Relaxed structures from a DFT study of Ru(CH3C(CH)CHC(CH2)CH3) adsorbed on Ru(0001)

They can include metastable forms and reference structures, such as a clean host or a free molecule. Learned potentials proposed many of the starting structures, and made any amorphous part.

A slab (C7H10Ru65), relaxed in rev-vdW-DF2 with the first 32 atoms held:
82
Lattice="10.8425 0 0 -5.4212 9.3898 0 0 0 25" pbc="T T F"
Ru 0 1.565 6
Ru 2.711 1.565 6
Ru 5.421 1.565 6
Ru 8.132 1.565 6
Ru -1.355 3.912 6
Ru 1.355 3.912 6
Ru 4.066 3.912 6
Ru 6.777 3.912 6
Ru -2.711 6.26 6
Ru 0 6.26 6
Ru 2.711 6.26 6
Ru 5.421 6.26 6
Ru -4.066 8.607 6
Ru -1.355 8.607 6
Ru 1.355 8.607 6
Ru 4.066 8.607 6
Ru 1.355 0.783 8.138
Ru 4.066 0.783 8.138
Ru 6.777 0.783 8.138
Ru 9.487 0.783 8.138
Ru 0 3.13 8.138
Ru 2.711 3.13 8.138
Ru 5.421 3.13 8.138
Ru 8.132 3.13 8.138
Ru -1.355 5.477 8.138
Ru 1.355 5.477 8.138
Ru 4.066 5.477 8.138
Ru 6.777 5.477 8.138
Ru -2.711 7.825 8.138
Ru 0 7.825 8.138
Ru 2.711 7.825 8.138
Ru 5.421 7.825 8.138
Ru 2.72 1.559 10.226
Ru 5.442 6.258 10.24
Ru 0 1.563 10.272
Ru 5.417 1.558 10.281
Ru 8.138 1.56 10.272
Ru -1.353 3.909 10.271
Ru 1.366 3.907 10.265
Ru 4.06 3.91 10.274
Ru 6.786 3.913 10.273
Ru -2.697 6.257 10.281
Ru 0.015 6.254 10.278
Ru 2.714 6.253 10.266
Ru -4.064 8.608 10.274
Ru -1.345 8.596 10.268
Ru 1.353 8.608 10.269
Ru 4.071 8.603 10.262
Ru 6.796 0.791 12.325
Ru 9.485 0.779 12.327
Ru -0.025 3.146 12.329
Ru 8.118 3.119 12.327
Ru -1.338 5.474 12.33
Ru 6.796 5.487 12.333
Ru -2.709 7.784 12.325
Ru 0.019 7.814 12.333
Ru 2.706 7.834 12.334
Ru 5.424 7.812 12.326
Ru 4.099 0.735 12.415
Ru 1.328 0.752 12.361
Ru 2.622 3.092 12.445
Ru 5.494 3.12 12.372
Ru 1.388 5.458 12.362
Ru 4.086 5.624 12.366
C 2.726 1.548 13.811
H 1.753 0.997 14.197
Ru 3.871 4.157 14.208
C 3.878 1.226 14.61
H 5.885 2.085 14.889
C 4.821 2.332 15.013
H -2.265 8.665 15.236
C 3.849 0.061 15.577
H -0.572 9.003 15.675
H 2.377 3.111 16.117
C 4.567 3.283 16.067
H 6.632 3.941 16.081
C 3.243 3.764 16.264
H 3.534 0.405 16.58
C 5.742 3.958 16.728
H 3.087 4.603 16.944
H 5.514 5.002 16.985
H 5.994 3.432 17.664

A slab (C7H10Ru65), relaxed in rev-vdW-DF2 with the first 32 atoms held:
82
Lattice="10.8425 0 0 -5.4212 9.3898 0 0 0 25" pbc="T T F"
Ru 0 1.565 6
Ru 2.711 1.565 6
Ru 5.421 1.565 6
Ru 8.132 1.565 6
Ru -1.355 3.912 6
Ru 1.355 3.912 6
Ru 4.066 3.912 6
Ru 6.777 3.912 6
Ru -2.711 6.26 6
Ru 0 6.26 6
Ru 2.711 6.26 6
Ru 5.421 6.26 6
Ru -4.066 8.607 6
Ru -1.355 8.607 6
Ru 1.355 8.607 6
Ru 4.066 8.607 6
Ru 1.355 0.783 8.138
Ru 4.066 0.783 8.138
Ru 6.777 0.783 8.138
Ru 9.487 0.783 8.138
Ru 0 3.13 8.138
Ru 2.711 3.13 8.138
Ru 5.421 3.13 8.138
Ru 8.132 3.13 8.138
Ru -1.355 5.477 8.138
Ru 1.355 5.477 8.138
Ru 4.066 5.477 8.138
Ru 6.777 5.477 8.138
Ru -2.711 7.825 8.138
Ru 0 7.825 8.138
Ru 2.711 7.825 8.138
Ru 5.421 7.825 8.138
Ru 8.127 1.552 10.248
Ru 4.079 3.916 10.245
Ru 0 1.559 10.262
Ru 2.709 1.562 10.279
Ru 5.419 1.573 10.282
Ru -1.352 3.916 10.258
Ru 1.361 3.906 10.277
Ru 6.782 3.905 10.282
Ru -2.696 6.26 10.266
Ru 0 6.26 10.279
Ru 2.713 6.255 10.262
Ru 5.412 6.258 10.255
Ru -4.063 8.603 10.27
Ru -1.347 8.603 10.27
Ru 1.359 8.599 10.273
Ru 4.074 8.599 10.268
Ru 4.066 0.747 12.335
Ru 1.347 0.77 12.328
Ru 6.77 0.778 12.335
Ru 9.476 0.786 12.33
Ru -0.008 3.126 12.328
Ru 1.322 5.49 12.328
Ru -2.713 7.837 12.329
Ru 0.008 7.832 12.334
Ru 2.724 7.809 12.334
Ru 5.427 7.798 12.332
Ru 2.703 3.107 12.368
Ru 5.402 3.087 12.42
Ru 8.223 3.065 12.36
Ru -1.36 5.453 12.356
Ru 4.04 5.521 12.405
Ru 6.795 5.586 12.367
C 4.088 4.003 13.812
H 3.039 3.501 14.131
Ru 7.039 4.022 14.257
C 4.936 3.919 15.027
H 5.165 6.092 15.093
H 4.811 1.798 15.507
C 5.57 5.145 15.464
H -3.806 7.314 15.686
C 4.626 2.776 15.976
C 6.831 5.202 16.131
H 3.554 2.819 16.239
H -2.303 6.517 16.222
C 7.602 4.014 16.342
C -3.393 6.554 16.365
H -2.195 4.145 16.631
H 7.157 3.071 16.667
H 5.194 2.844 16.91
H -3.585 6.875 17.402

A slab (C7H10Ru65), relaxed in rev-vdW-DF2 with the first 32 atoms held:
82
Lattice="10.8425 0 0 -5.4212 9.3898 0 0 0 25" pbc="T T F"
Ru 0 1.565 6
Ru 2.711 1.565 6
Ru 5.421 1.565 6
Ru 8.132 1.565 6
Ru -1.355 3.912 6
Ru 1.355 3.912 6
Ru 4.066 3.912 6
Ru 6.777 3.912 6
Ru -2.711 6.26 6
Ru 0 6.26 6
Ru 2.711 6.26 6
Ru 5.421 6.26 6
Ru -4.066 8.607 6
Ru -1.355 8.607 6
Ru 1.355 8.607 6
Ru 4.066 8.607 6
Ru 1.355 0.783 8.138
Ru 4.066 0.783 8.138
Ru 6.777 0.783 8.138
Ru 9.487 0.783 8.138
Ru 0 3.13 8.138
Ru 2.711 3.13 8.138
Ru 5.421 3.13 8.138
Ru 8.132 3.13 8.138
Ru -1.355 5.477 8.138
Ru 1.355 5.477 8.138
Ru 4.066 5.477 8.138
Ru 6.777 5.477 8.138
Ru -2.711 7.825 8.138
Ru 0 7.825 8.138
Ru 2.711 7.825 8.138
Ru 5.421 7.825 8.138
Ru 4.074 3.912 10.227
Ru 0.003 1.56 10.27
Ru 2.722 1.565 10.269
Ru 5.413 1.56 10.265
Ru 8.147 1.556 10.264
Ru -1.346 3.907 10.282
Ru 1.365 3.909 10.273
Ru 6.783 3.91 10.278
Ru -2.698 6.26 10.272
Ru 0.001 6.26 10.277
Ru 2.724 6.255 10.258
Ru 5.428 6.251 10.254
Ru -4.057 8.601 10.273
Ru -1.344 8.613 10.277
Ru 1.359 8.591 10.267
Ru 4.068 8.604 10.26
Ru 1.335 0.761 12.319
Ru 6.809 0.785 12.329
Ru 9.519 0.763 12.319
Ru -0.008 3.132 12.325
Ru 8.141 3.142 12.34
Ru -1.344 5.474 12.328
Ru 1.351 5.502 12.334
Ru 6.778 5.51 12.338
Ru -2.707 7.798 12.324
Ru 0.009 7.798 12.329
Ru 2.728 7.795 12.332
Ru 5.404 7.799 12.326
Ru 2.657 3.116 12.395
Ru 5.511 3.098 12.386
Ru 4.069 5.51 12.356
Ru 4.026 0.735 12.496
C 6.631 2.227 14.1
H 6.966 1.115 14.218
Ru 4.085 4.046 14.332
C 2.601 2.669 14.433
C 4.479 1.118 14.618
C 3.067 1.289 14.628
H 7.457 2.81 14.567
C 5.308 2.366 14.793
H 1.138 0.293 14.925
H 1.666 2.94 14.956
H 4.897 0.201 15.06
C 2.168 0.293 15.325
H -2.861 8.658 15.258
C 5.281 3.013 16.171
H 4.523 3.877 16.273
H 2.101 0.574 16.394
H 6.251 3.447 16.446
H 4.934 2.319 16.953

A slab (C7H10Ru65), relaxed in rev-vdW-DF2 with the first 32 atoms held:
82
Lattice="10.8425 0 0 -5.4212 9.3898 0 0 0 25" pbc="T T F"
Ru 0 1.565 6
Ru 2.711 1.565 6
Ru 5.421 1.565 6
Ru 8.132 1.565 6
Ru -1.355 3.912 6
Ru 1.355 3.912 6
Ru 4.066 3.912 6
Ru 6.777 3.912 6
Ru -2.711 6.26 6
Ru 0 6.26 6
Ru 2.711 6.26 6
Ru 5.421 6.26 6
Ru -4.066 8.607 6
Ru -1.355 8.607 6
Ru 1.355 8.607 6
Ru 4.066 8.607 6
Ru 1.355 0.783 8.138
Ru 4.066 0.783 8.138
Ru 6.777 0.783 8.138
Ru 9.487 0.783 8.138
Ru 0 3.13 8.138
Ru 2.711 3.13 8.138
Ru 5.421 3.13 8.138
Ru 8.132 3.13 8.138
Ru -1.355 5.477 8.138
Ru 1.355 5.477 8.138
Ru 4.066 5.477 8.138
Ru 6.777 5.477 8.138
Ru -2.711 7.825 8.138
Ru 0 7.825 8.138
Ru 2.711 7.825 8.138
Ru 5.421 7.825 8.138
Ru -0.003 6.255 10.246
Ru 0.006 1.568 10.28
Ru 2.715 1.559 10.272
Ru 5.43 1.559 10.26
Ru 8.143 1.563 10.27
Ru -1.337 3.897 10.256
Ru 1.361 3.912 10.278
Ru 4.074 3.905 10.272
Ru 6.783 3.909 10.27
Ru -2.712 6.262 10.263
Ru 2.716 6.261 10.271
Ru 5.432 6.25 10.273
Ru -4.062 8.607 10.273
Ru -1.347 8.598 10.267
Ru 1.363 8.597 10.257
Ru 4.077 8.61 10.276
Ru 1.367 0.745 12.321
Ru 4.087 0.759 12.327
Ru 6.77 0.763 12.33
Ru 9.487 0.758 12.332
Ru 2.733 3.114 12.33
Ru 5.43 3.121 12.319
Ru 8.12 3.128 12.328
Ru 4.088 5.488 12.322
Ru 6.788 5.489 12.321
Ru -2.704 7.835 12.345
Ru 2.733 7.846 12.331
Ru 5.422 7.809 12.331
Ru -1.422 5.433 12.36
Ru 1.423 5.464 12.379
Ru 0.012 7.92 12.377
Ru 0.015 3.077 12.522
Ru -0.156 6.213 14.275
C 1.414 4.949 14.4
H 7.789 3.548 14.505
C 1.046 3.537 14.58
H 3.059 2.643 14.7
C -0.35 3.293 14.757
H 2.29 5.298 14.977
H -0.671 2.292 15.078
H 1.724 1.543 15.151
C 2.062 2.59 15.184
C 8.18 4.161 15.348
C -1.182 4.416 15.258
H 7.588 5.087 15.386
H 2.218 2.875 16.242
C -0.631 5.38 16.172
H 7.97 3.575 16.263
H 0.293 5.158 16.716
H -1.353 5.989 16.729

A slab (C7H10Ru65), relaxed in rev-vdW-DF2 with the first 32 atoms held:
82
Lattice="10.8425 0 0 -5.4212 9.3898 0 0 0 25" pbc="T T F"
Ru 0 1.565 6
Ru 2.711 1.565 6
Ru 5.421 1.565 6
Ru 8.132 1.565 6
Ru -1.355 3.912 6
Ru 1.355 3.912 6
Ru 4.066 3.912 6
Ru 6.777 3.912 6
Ru -2.711 6.26 6
Ru 0 6.26 6
Ru 2.711 6.26 6
Ru 5.421 6.26 6
Ru -4.066 8.607 6
Ru -1.355 8.607 6
Ru 1.355 8.607 6
Ru 4.066 8.607 6
Ru 1.355 0.783 8.138
Ru 4.066 0.783 8.138
Ru 6.777 0.783 8.138
Ru 9.487 0.783 8.138
Ru 0 3.13 8.138
Ru 2.711 3.13 8.138
Ru 5.421 3.13 8.138
Ru 8.132 3.13 8.138
Ru -1.355 5.477 8.138
Ru 1.355 5.477 8.138
Ru 4.066 5.477 8.138
Ru 6.777 5.477 8.138
Ru -2.711 7.825 8.138
Ru 0 7.825 8.138
Ru 2.711 7.825 8.138
Ru 5.421 7.825 8.138
Ru 0.018 1.573 10.238
Ru 4.071 8.587 10.222
Ru 2.713 1.569 10.269
Ru 5.424 1.565 10.275
Ru 8.122 1.573 10.251
Ru -1.342 3.91 10.273
Ru 1.358 3.912 10.271
Ru 4.076 3.907 10.288
Ru 6.775 3.917 10.282
Ru -2.703 6.258 10.281
Ru 0.007 6.257 10.266
Ru 2.715 6.262 10.265
Ru 5.424 6.263 10.281
Ru -4.062 8.608 10.27
Ru -1.349 8.609 10.267
Ru 1.378 8.595 10.268
Ru 4.101 0.788 12.325
Ru 6.751 0.756 12.329
Ru 9.453 0.845 12.309
Ru 5.427 3.134 12.339
Ru 8.101 3.126 12.331
Ru 2.742 3.155 12.334
Ru -1.349 5.492 12.33
Ru 1.374 5.518 12.335
Ru 4.066 5.473 12.343
Ru 6.77 5.502 12.333
Ru -2.692 7.791 12.319
Ru 0.009 7.819 12.332
Ru 1.42 0.767 12.424
Ru -0.012 3.109 12.384
Ru 2.713 7.832 12.414
Ru 5.401 7.84 12.374
C 9.46 1.589 14.256
C 1.125 1.864 14.449
Ru 3.955 8.894 14.38
C -0.216 2.433 14.53
C 1.481 0.47 14.606
H 8.518 2.022 14.662
H 1.928 2.573 14.715
H 3.625 0.889 14.773
H -2.228 8.558 14.992
C -4.966 8.854 15.003
C 2.859 0.201 15.187
H -4.514 7.864 15.18
H -1.314 4.151 15.286
H 0.456 4.313 15.391
C -0.38 3.602 15.483
H 5.322 9.169 15.962
H 2.85 0.35 16.285
H -0.404 3.239 16.529

A slab (C7H10Ru65), relaxed in rev-vdW-DF2 with the first 32 atoms held:
82
Lattice="10.8425 0 0 -5.4212 9.3898 0 0 0 25" pbc="T T F"
Ru 0 1.565 6
Ru 2.711 1.565 6
Ru 5.421 1.565 6
Ru 8.132 1.565 6
Ru -1.355 3.912 6
Ru 1.355 3.912 6
Ru 4.066 3.912 6
Ru 6.777 3.912 6
Ru -2.711 6.26 6
Ru 0 6.26 6
Ru 2.711 6.26 6
Ru 5.421 6.26 6
Ru -4.066 8.607 6
Ru -1.355 8.607 6
Ru 1.355 8.607 6
Ru 4.066 8.607 6
Ru 1.355 0.783 8.138
Ru 4.066 0.783 8.138
Ru 6.777 0.783 8.138
Ru 9.487 0.783 8.138
Ru 0 3.13 8.138
Ru 2.711 3.13 8.138
Ru 5.421 3.13 8.138
Ru 8.132 3.13 8.138
Ru -1.355 5.477 8.138
Ru 1.355 5.477 8.138
Ru 4.066 5.477 8.138
Ru 6.777 5.477 8.138
Ru -2.711 7.825 8.138
Ru 0 7.825 8.138
Ru 2.711 7.825 8.138
Ru 5.421 7.825 8.138
Ru 5.426 1.566 10.234
Ru 4.058 3.918 10.245
Ru 0.019 6.27 10.247
Ru 0.01 1.554 10.274
Ru 2.714 1.55 10.283
Ru 8.139 1.579 10.304
Ru -1.347 3.914 10.251
Ru 1.356 3.904 10.266
Ru 6.777 3.91 10.259
Ru -2.704 6.253 10.277
Ru 2.721 6.255 10.262
Ru 5.409 6.26 10.252
Ru -4.058 8.595 10.272
Ru -1.358 8.602 10.296
Ru 1.367 8.612 10.273
Ru 4.063 8.609 10.278
Ru 1.367 0.747 12.342
Ru 9.528 0.766 12.331
Ru 0.023 3.107 12.33
Ru 2.678 3.14 12.319
Ru -1.189 5.412 12.348
Ru 6.609 5.406 12.347
Ru 1.356 5.477 12.326
Ru 4.073 5.469 12.332
Ru 0.013 7.786 12.336
Ru 2.712 7.8 12.329
Ru 5.413 7.829 12.336
Ru 4.053 0.748 12.379
Ru 6.807 0.773 12.389
Ru 5.383 3.149 12.363
Ru -2.717 7.89 12.406
Ru 8.124 3.13 12.466
C 5.505 1.724 13.829
Ru -2.64 5.84 14.078
H 4.609 1.167 14.289
C 6.741 1.493 14.526
C 7.768 2.583 14.579
H 8.754 2.18 14.868
H 5.34 3.982 15.066
C 7.502 3.844 15.302
H 0.714 8.992 15.41
C 6.851 0.419 15.587
H 2.443 9.379 15.6
H -1.24 4.236 15.733
C 6.117 4.122 15.829
C -2.262 4.623 15.807
H 6.033 5.141 16.231
H 6.659 0.85 16.587
H 5.904 3.411 16.651
H -2.459 5.264 16.677
